Relaxed structures: Cmce CoGe2(110) on P-3m1 MgCl2(0001)

2 cells of CoGe2(110) on 6 of MgCl2(0001), with [1-10] along [1-100]; the film is strained by +3.4% and −2.9% in the plane and +0.1% along its normal. The learned potential PET-MAD placed the film on the substrate, for up to three pairs of terminations. DFT then relaxed up to 6 Å on each side of the interface, with the rest of the substrate held and the rest of the film rigid, and the same atoms of each slab alone.

The interface (48 Cl, 20 Co, 40 Ge and 24 Mg atoms), relaxed in r2SCAN+rVV10:
132
Lattice="0 6.261 0 -10.8443 0 0 0 0 48" pbc="T T F"
Cl -9.04 1.04 6.733
Cl -5.426 1.04 6.733
Cl -1.811 1.04 6.733
Cl -7.233 4.17 6.733
Cl -3.618 4.17 6.733
Cl -0.004 4.17 6.733
Mg -9.043 3.126 8.111
Mg -5.429 3.126 8.111
Mg -1.814 3.126 8.111
Mg -7.236 6.256 8.111
Mg -3.621 6.256 8.111
Mg -0.007 6.256 8.111
Cl -7.234 2.082 9.476
Cl -3.62 2.082 9.476
Cl -0.005 2.082 9.476
Cl -9.042 5.213 9.476
Cl -5.427 5.213 9.476
Cl -1.812 5.213 9.476
Cl -9.037 1.044 12.569
Cl -5.422 1.044 12.569
Cl -1.807 1.044 12.569
Cl -7.229 4.174 12.569
Cl -3.615 4.174 12.569
Cl 0 4.174 12.569
Mg -7.229 0 13.935
Mg -3.615 0 13.935
Mg 0 0 13.935
Mg -9.037 3.13 13.935
Mg -5.422 3.13 13.935
Mg -1.807 3.13 13.935
Cl -7.229 2.087 15.301
Cl -3.615 2.087 15.301
Cl 0 2.087 15.301
Cl -9.037 5.218 15.301
Cl -5.422 5.218 15.301
Cl -1.807 5.218 15.301
Cl -9.037 1.044 18.414
Cl -5.422 1.044 18.414
Cl -1.807 1.044 18.414
Cl -7.229 4.174 18.414
Cl -3.615 4.174 18.414
Cl 0 4.174 18.414
Mg -7.229 0 19.78
Mg -3.615 0 19.78
Mg 0 0 19.78
Mg -9.037 3.13 19.78
Mg -5.422 3.13 19.78
Mg -1.807 3.13 19.78
Cl -7.229 2.087 21.146
Cl -3.615 2.087 21.146
Cl 0 2.087 21.146
Cl -9.037 5.218 21.146
Cl -5.422 5.218 21.146
Cl -1.807 5.218 21.146
Cl -9.031 1.061 24.158
Cl -5.428 1.081 24.179
Cl -1.815 1.075 24.162
Cl -7.226 4.195 24.174
Cl -3.619 4.2 24.175
Cl -0.003 4.199 24.163
Mg -10.842 0.017 25.525
Mg -7.244 0.027 25.54
Mg -3.608 0.042 25.533
Mg -9.038 3.155 25.53
Mg -1.811 3.159 25.542
Mg -5.422 3.155 25.555
Cl -10.835 2.093 26.876
Cl -7.248 2.112 26.927
Cl -3.61 2.125 26.936
Cl -9.038 5.232 26.916
Cl -5.421 5.265 26.892
Cl -1.815 5.255 26.901
Ge -5.685 3.916 29.887
Ge -0.287 3.948 29.855
Co -7.26 2.283 30.234
Co -1.836 2.288 30.27
Ge -8.653 0.401 30.617
Ge -5.85 0.421 30.573
Ge -3.23 0.39 30.614
Ge -0.437 0.413 30.565
Ge -9.116 3.242 31.223
Co -7.316 4.771 31.241
Ge -3.685 3.24 31.261
Co -1.895 4.768 31.266
Ge -6.383 2.748 32.321
Ge -0.94 2.765 32.334
Co -9.944 1.264 32.56
Co -4.522 1.265 32.566
Ge -8.638 5.531 33.094
Ge -5.903 5.538 33.063
Ge -3.221 5.537 33.103
Ge -0.475 5.537 33.066
Co -9.949 3.568 33.642
Co -4.544 3.571 33.637
Ge -8.106 1.98 33.89
Ge -2.68 1.987 33.891
Ge -10.82 1.479 34.779
Ge -5.398 1.48 34.779
Co -7.242 6.174 34.974
Co -1.818 6.172 34.975
Ge -8.579 4.208 35.563
Ge -5.889 4.211 35.574
Ge -3.157 4.208 35.563
Ge -0.467 4.211 35.574
Co -7.229 2.227 36.15
Co -1.807 2.227 36.15
Ge -9.082 0.651 36.343
Ge -3.659 0.651 36.343
Ge -6.36 0.156 37.23
Ge -0.938 0.156 37.23
Co -9.934 4.824 37.485
Co -4.511 4.824 37.485
Ge -5.851 2.874 38.025
Ge -0.428 2.874 38.025
Ge -8.577 2.865 38.059
Ge -3.155 2.865 38.059
Co -9.949 0.897 38.546
Co -4.527 0.897 38.546
Ge -8.105 5.638 38.811
Ge -2.683 5.638 38.811
Co -7.184 3.601 39.859
Co -1.761 3.601 39.859
Ge -10.759 5.088 39.917
Ge -5.337 5.088 39.917
Ge -5.809 1.747 40.498
Ge -0.387 1.747 40.498
Ge -8.632 1.732 40.576
Ge -3.209 1.732 40.576
Co -7.191 6.13 40.842
Co -1.769 6.13 40.842
Ge -8.758 4.501 41.34
Ge -3.336 4.501 41.34

The strained slab of Cmce CoGe2(110) alone (20 Co and 40 Ge atoms), relaxed in r2SCAN+rVV10:
60
Lattice="0 6.261 0 -10.8443 0 0 0 0 25.6" pbc="T T F"
Ge -5.738 3.921 7.03
Ge -0.316 3.919 7.029
Co -7.287 2.287 7.513
Co -1.866 2.286 7.514
Ge -5.886 0.406 7.801
Ge -0.463 0.407 7.802
Ge -8.671 0.393 7.851
Ge -3.248 0.392 7.851
Ge -9.156 3.256 8.47
Ge -3.734 3.257 8.471
Co -7.337 4.765 8.476
Co -1.913 4.764 8.475
Ge -6.373 2.776 9.56
Ge -0.951 2.777 9.561
Co -9.953 1.265 9.792
Co -4.53 1.265 9.791
Ge -8.652 5.532 10.332
Ge -5.913 5.534 10.296
Ge -3.23 5.531 10.331
Ge -0.491 5.534 10.296
Co -9.966 3.568 10.884
Co -4.545 3.568 10.884
Ge -8.111 1.989 11.122
Ge -2.689 1.989 11.122
Ge -10.828 1.48 12.01
Ge -5.406 1.48 12.01
Co -7.25 6.176 12.207
Co -1.828 6.176 12.207
Ge -8.587 4.209 12.8
Ge -5.897 4.211 12.811
Ge -3.165 4.209 12.8
Ge -0.475 4.211 12.811
Co -7.237 2.227 13.388
Co -1.815 2.227 13.388
Ge -9.089 0.651 13.58
Ge -3.667 0.651 13.58
Ge -6.368 0.156 14.467
Ge -0.946 0.156 14.467
Co -9.941 4.824 14.722
Co -4.519 4.824 14.722
Ge -8.585 2.866 15.296
Ge -5.858 2.874 15.262
Ge -3.163 2.866 15.296
Ge -0.436 2.874 15.262
Co -9.957 0.897 15.783
Co -4.535 0.897 15.783
Ge -8.113 5.638 16.048
Ge -2.691 5.638 16.048
Co -7.192 3.602 17.096
Co -1.769 3.602 17.096
Ge -10.767 5.088 17.154
Ge -5.345 5.088 17.154
Ge -5.817 1.748 17.735
Ge -0.395 1.748 17.735
Ge -8.639 1.732 17.813
Ge -3.217 1.732 17.813
Co -7.199 6.13 18.079
Co -1.777 6.13 18.079
Ge -8.766 4.501 18.577
Ge -3.344 4.501 18.577

The interface (48 Cl, 20 Co, 40 Ge and 24 Mg atoms), relaxed in r2SCAN+rVV10:
132
Lattice="0 6.261 0 -10.8443 0 0 0 0 48" pbc="T T F"
Cl -9.04 1.04 6.722
Cl -5.426 1.04 6.722
Cl -1.811 1.04 6.722
Cl -7.233 4.17 6.722
Cl -3.618 4.17 6.722
Cl -0.004 4.17 6.722
Mg -9.043 3.126 8.1
Mg -5.429 3.126 8.1
Mg -1.814 3.126 8.1
Mg -7.236 6.256 8.1
Mg -3.621 6.256 8.1
Mg -0.007 6.256 8.1
Cl -7.234 2.082 9.465
Cl -3.62 2.082 9.465
Cl -0.005 2.082 9.465
Cl -9.042 5.213 9.465
Cl -5.427 5.213 9.465
Cl -1.812 5.213 9.465
Cl -9.037 1.044 12.558
Cl -5.422 1.044 12.558
Cl -1.807 1.044 12.558
Cl -7.229 4.174 12.558
Cl -3.615 4.174 12.558
Cl 0 4.174 12.558
Mg -7.229 0 13.924
Mg -3.615 0 13.924
Mg 0 0 13.924
Mg -9.037 3.13 13.924
Mg -5.422 3.13 13.924
Mg -1.807 3.13 13.924
Cl -7.229 2.087 15.29
Cl -3.615 2.087 15.29
Cl 0 2.087 15.29
Cl -9.037 5.218 15.29
Cl -5.422 5.218 15.29
Cl -1.807 5.218 15.29
Cl -9.037 1.044 18.403
Cl -5.422 1.044 18.403
Cl -1.807 1.044 18.403
Cl -7.229 4.174 18.403
Cl -3.615 4.174 18.403
Cl 0 4.174 18.403
Mg -7.229 0 19.769
Mg -3.615 0 19.769
Mg 0 0 19.769
Mg -9.037 3.13 19.769
Mg -5.422 3.13 19.769
Mg -1.807 3.13 19.769
Cl -7.229 2.087 21.135
Cl -3.615 2.087 21.135
Cl 0 2.087 21.135
Cl -9.037 5.218 21.135
Cl -5.422 5.218 21.135
Cl -1.807 5.218 21.135
Cl -9.063 1.061 24.115
Cl -5.414 1.03 24.2
Cl -1.855 1.039 24.214
Cl -7.217 4.174 24.165
Cl -0.063 4.183 24.184
Cl -3.631 4.211 24.297
Mg -7.275 0.013 25.494
Mg 0 0.02 25.517
Mg -9.059 3.14 25.516
Mg -3.637 0.027 25.642
Mg -5.46 3.116 25.592
Mg -1.816 3.123 25.616
Cl -10.84 2.075 26.882
Cl -7.271 2.063 26.869
Cl -3.647 2.087 26.947
Cl -9.05 5.232 26.86
Cl -5.528 5.243 27.016
Cl -1.757 5.266 27.042
Co -6.221 5.247 29.456
Co -0.981 5.236 29.477
Ge -4.932 3.402 30.041
Ge -2.323 3.371 30.007
Ge -10.372 3.461 30.006
Ge -7.731 3.456 29.965
Co -6.314 1.573 30.6
Co -0.874 1.561 30.603
Ge -10.025 6.165 30.631
Ge -4.542 6.228 30.689
Ge -7.314 5.793 31.438
Ge -1.9 5.807 31.503
Co -3.694 4.248 31.925
Co -9.107 4.281 31.914
Ge -10.431 2.293 32.442
Ge -7.756 2.274 32.392
Ge -2.322 2.253 32.417
Ge -5.02 2.271 32.462
Co -9.124 0.324 32.933
Co -3.699 0.306 32.955
Ge -5.605 5.015 33.175
Ge -0.171 5.007 33.184
Ge -8.261 4.527 34.102
Ge -2.842 4.525 34.111
Co -6.407 2.934 34.302
Co -0.984 2.935 34.305
Ge -10.499 0.967 34.883
Ge -7.766 0.967 34.899
Ge -5.077 0.967 34.883
Ge -2.344 0.967 34.899
Co -6.427 5.243 35.468
Co -1.004 5.243 35.468
Ge -9.977 3.666 35.688
Ge -4.555 3.666 35.688
Ge -7.273 3.178 36.55
Ge -1.851 3.178 36.55
Co -9.147 1.583 36.78
Co -3.725 1.583 36.78
Ge -10.482 5.867 37.372
Ge -7.784 5.852 37.394
Ge -5.06 5.867 37.372
Ge -2.362 5.852 37.394
Co -9.119 3.915 37.903
Co -3.697 3.915 37.903
Ge -5.562 2.348 38.161
Ge -0.14 2.348 38.161
Ge -8.282 1.873 39.006
Ge -2.86 1.873 39.006
Co -6.427 0.266 39.233
Co -1.005 0.266 39.233
Ge -10.507 4.574 39.849
Ge -5.085 4.574 39.849
Ge -7.837 4.625 40.021
Ge -2.415 4.625 40.021
Co -6.489 2.674 40.281
Co -1.066 2.674 40.281
Ge -10.239 1.147 40.706
Ge -4.817 1.147 40.706
Ge -7.807 0.786 41.31
Ge -2.385 0.786 41.31

The strained slab of Cmce CoGe2(110) alone (20 Co and 40 Ge atoms), relaxed in r2SCAN+rVV10:
60
Lattice="0 6.261 0 -10.8443 0 0 0 0 25.6" pbc="T T F"
Co -6.316 5.304 6.938
Co -0.894 5.305 6.938
Ge -7.713 3.427 7.306
Ge -2.291 3.428 7.306
Ge -10.357 3.455 7.334
Ge -4.935 3.455 7.334
Co -6.284 1.566 7.938
Co -0.862 1.566 7.938
Ge -9.938 6.218 8.02
Ge -4.516 6.218 8.02
Ge -7.317 5.833 8.897
Ge -1.895 5.832 8.896
Co -9.104 4.257 9.273
Co -3.683 4.257 9.273
Ge -7.733 2.277 9.749
Ge -2.311 2.278 9.749
Ge -10.424 2.286 9.794
Ge -5.002 2.286 9.794
Co -9.109 0.327 10.309
Co -3.687 0.327 10.309
Ge -5.568 5.028 10.55
Ge -0.146 5.027 10.55
Ge -8.247 4.538 11.464
Ge -2.825 4.538 11.464
Co -6.389 2.957 11.653
Co -0.967 2.957 11.653
Ge -10.485 0.986 12.243
Ge -5.063 0.986 12.243
Ge -7.752 0.986 12.258
Ge -2.33 0.986 12.258
Co -6.412 5.262 12.828
Co -0.99 5.262 12.828
Ge -9.963 3.686 13.048
Ge -4.541 3.686 13.048
Ge -7.259 3.197 13.91
Ge -1.837 3.197 13.91
Co -9.133 1.603 14.14
Co -3.711 1.603 14.14
Ge -10.468 5.887 14.732
Ge -5.046 5.887 14.732
Ge -7.77 5.871 14.753
Ge -2.348 5.871 14.753
Co -9.105 3.935 15.262
Co -3.683 3.935 15.262
Ge -5.548 2.367 15.52
Ge -0.126 2.367 15.52
Ge -8.268 1.892 16.366
Ge -2.846 1.892 16.366
Co -6.413 0.285 16.593
Co -0.991 0.285 16.593
Ge -10.493 4.593 17.209
Ge -5.071 4.593 17.209
Ge -7.823 4.644 17.381
Ge -2.401 4.644 17.381
Co -6.474 2.694 17.64
Co -1.052 2.694 17.64
Ge -10.225 1.166 18.066
Ge -4.803 1.166 18.066
Ge -7.793 0.806 18.67
Ge -2.371 0.806 18.67

The interface (48 Cl, 20 Co, 40 Ge and 24 Mg atoms), relaxed in r2SCAN+rVV10:
132
Lattice="0 6.261 0 -10.8443 0 0 0 0 48" pbc="T T F"
Cl -9.04 1.04 6.552
Cl -5.426 1.04 6.552
Cl -1.811 1.04 6.552
Cl -7.233 4.17 6.552
Cl -3.618 4.17 6.552
Cl -0.004 4.17 6.552
Mg -9.043 3.126 7.93
Mg -5.429 3.126 7.93
Mg -1.814 3.126 7.93
Mg -7.236 6.256 7.93
Mg -3.621 6.256 7.93
Mg -0.007 6.256 7.93
Cl -7.234 2.082 9.294
Cl -3.62 2.082 9.294
Cl -0.005 2.082 9.294
Cl -9.042 5.213 9.294
Cl -5.427 5.213 9.294
Cl -1.812 5.213 9.294
Cl -9.037 1.044 12.388
Cl -5.422 1.044 12.388
Cl -1.807 1.044 12.388
Cl -7.229 4.174 12.388
Cl -3.615 4.174 12.388
Cl 0 4.174 12.388
Mg -7.229 0 13.754
Mg -3.615 0 13.754
Mg 0 0 13.754
Mg -9.037 3.13 13.754
Mg -5.422 3.13 13.754
Mg -1.807 3.13 13.754
Cl -7.229 2.087 15.12
Cl -3.615 2.087 15.12
Cl 0 2.087 15.12
Cl -9.037 5.218 15.12
Cl -5.422 5.218 15.12
Cl -1.807 5.218 15.12
Cl -9.037 1.044 18.233
Cl -5.422 1.044 18.233
Cl -1.807 1.044 18.233
Cl -7.229 4.174 18.233
Cl -3.615 4.174 18.233
Cl 0 4.174 18.233
Mg -7.229 0 19.599
Mg -3.615 0 19.599
Mg 0 0 19.599
Mg -9.037 3.13 19.599
Mg -5.422 3.13 19.599
Mg -1.807 3.13 19.599
Cl -7.229 2.087 20.965
Cl -3.615 2.087 20.965
Cl 0 2.087 20.965
Cl -9.037 5.218 20.965
Cl -5.422 5.218 20.965
Cl -1.807 5.218 20.965
Cl -9.045 1.027 24.035
Cl -5.439 1.043 24.016
Cl -1.81 1.03 24.01
Cl -7.247 4.164 24.041
Cl -3.625 4.162 24.015
Cl -0.001 4.159 24.037
Mg -3.619 -0.001 25.367
Mg -9.044 3.114 25.419
Mg -5.43 3.12 25.396
Mg -1.821 3.117 25.389
Mg -0.011 6.237 25.4
Mg -7.244 6.256 25.401
Cl -5.419 5.233 26.744
Cl -0.019 2.049 26.751
Cl -7.234 2.071 26.778
Cl -3.62 2.075 26.756
Cl -9.044 5.202 26.801
Cl -1.832 5.208 26.764
Ge -5.477 3.659 29.73
Ge -0.045 3.742 29.737
Ge -7.912 3.388 30.378
Ge -2.486 3.384 30.377
Co -9.602 1.87 30.777
Co -4.175 1.855 30.78
Ge -5.567 6.207 31.049
Ge -0.136 6.215 31.052
Ge -8.194 6.229 31.156
Ge -2.776 6.217 31.159
Co -4.164 4.282 31.745
Co -9.568 4.286 31.769
Ge -5.966 2.667 32.069
Ge -0.541 2.685 32.064
Ge -8.694 2.261 32.906
Ge -3.272 2.267 32.904
Co -6.86 0.696 33.143
Co -1.437 0.697 33.133
Ge -5.504 5.007 33.648
Ge -8.212 4.999 33.682
Ge -2.794 4.997 33.676
Ge -0.08 5.01 33.653
Co -6.855 3.029 34.271
Co -1.435 3.029 34.267
Ge -10.424 1.439 34.507
Ge -5.001 1.439 34.508
Ge -7.7 0.985 35.38
Ge -2.278 0.985 35.38
Co -9.572 5.668 35.598
Co -4.149 5.668 35.598
Ge -8.216 3.685 36.183
Ge -5.484 3.683 36.172
Ge -2.794 3.685 36.183
Ge -0.062 3.683 36.172
Co -9.548 1.723 36.759
Co -4.125 1.723 36.759
Ge -5.984 0.123 36.951
Ge -0.562 0.123 36.951
Ge -8.729 5.902 37.85
Ge -3.307 5.902 37.85
Co -6.835 4.303 38.087
Co -1.412 4.303 38.087
Ge -8.168 2.343 38.634
Ge -2.746 2.343 38.634
Ge -5.468 2.372 38.667
Ge -0.046 2.372 38.667
Co -6.837 0.389 39.14
Co -1.415 0.389 39.14
Ge -10.482 5.086 39.528
Ge -5.06 5.086 39.528
Ge -7.791 4.747 40.29
Ge -2.369 4.747 40.29
Co -9.462 3.087 40.453
Co -4.04 3.087 40.453
Ge -8.114 1.223 41.127
Ge -5.464 1.245 41.123
Ge -2.692 1.223 41.127
Ge -0.042 1.245 41.123
Co -9.502 5.633 41.49
Co -4.08 5.633 41.49

The strained slab of Cmce CoGe2(110) alone (20 Co and 40 Ge atoms), relaxed in r2SCAN+rVV10:
60
Lattice="0 6.261 0 -10.8443 0 0 0 0 25.6" pbc="T T F"
Ge -5.471 3.622 6.886
Ge -0.049 3.622 6.886
Ge -7.91 3.325 7.56
Ge -2.488 3.325 7.56
Co -9.603 1.804 7.959
Co -4.181 1.804 7.959
Ge -5.562 6.148 8.243
Ge -0.139 6.148 8.243
Ge -8.199 6.167 8.354
Ge -2.777 6.167 8.354
Co -9.582 4.226 8.928
Co -4.16 4.227 8.928
Ge -5.962 2.619 9.242
Ge -0.54 2.619 9.242
Ge -8.696 2.2 10.086
Ge -3.274 2.2 10.086
Co -6.858 0.635 10.322
Co -1.436 0.635 10.322
Ge -5.504 4.944 10.832
Ge -0.082 4.944 10.832
Ge -8.214 4.931 10.859
Ge -2.792 4.931 10.859
Co -6.856 2.964 11.444
Co -1.433 2.964 11.444
Ge -10.421 1.371 11.69
Ge -4.999 1.371 11.69
Ge -7.696 0.907 12.559
Ge -2.274 0.907 12.559
Co -9.568 5.59 12.777
Co -4.146 5.59 12.777
Ge -8.213 3.607 13.362
Ge -5.48 3.605 13.351
Ge -2.791 3.607 13.362
Ge -0.058 3.605 13.351
Co -9.544 1.645 13.938
Co -4.122 1.645 13.938
Ge -5.98 0.045 14.13
Ge -0.558 0.045 14.13
Ge -8.725 5.824 15.029
Ge -3.303 5.824 15.029
Co -6.831 4.224 15.266
Co -1.409 4.224 15.266
Ge -8.164 2.265 15.813
Ge -5.465 2.294 15.846
Ge -2.742 2.265 15.813
Ge -0.042 2.294 15.846
Co -6.834 0.31 16.32
Co -1.411 0.31 16.32
Ge -10.479 5.008 16.707
Ge -5.057 5.008 16.707
Ge -7.787 4.669 17.47
Ge -2.365 4.669 17.47
Co -9.459 3.009 17.632
Co -4.036 3.009 17.632
Ge -8.11 1.145 18.306
Ge -2.688 1.145 18.306
Ge -5.46 1.167 18.302
Ge -0.038 1.167 18.302
Co -9.499 5.555 18.67
Co -4.077 5.555 18.67
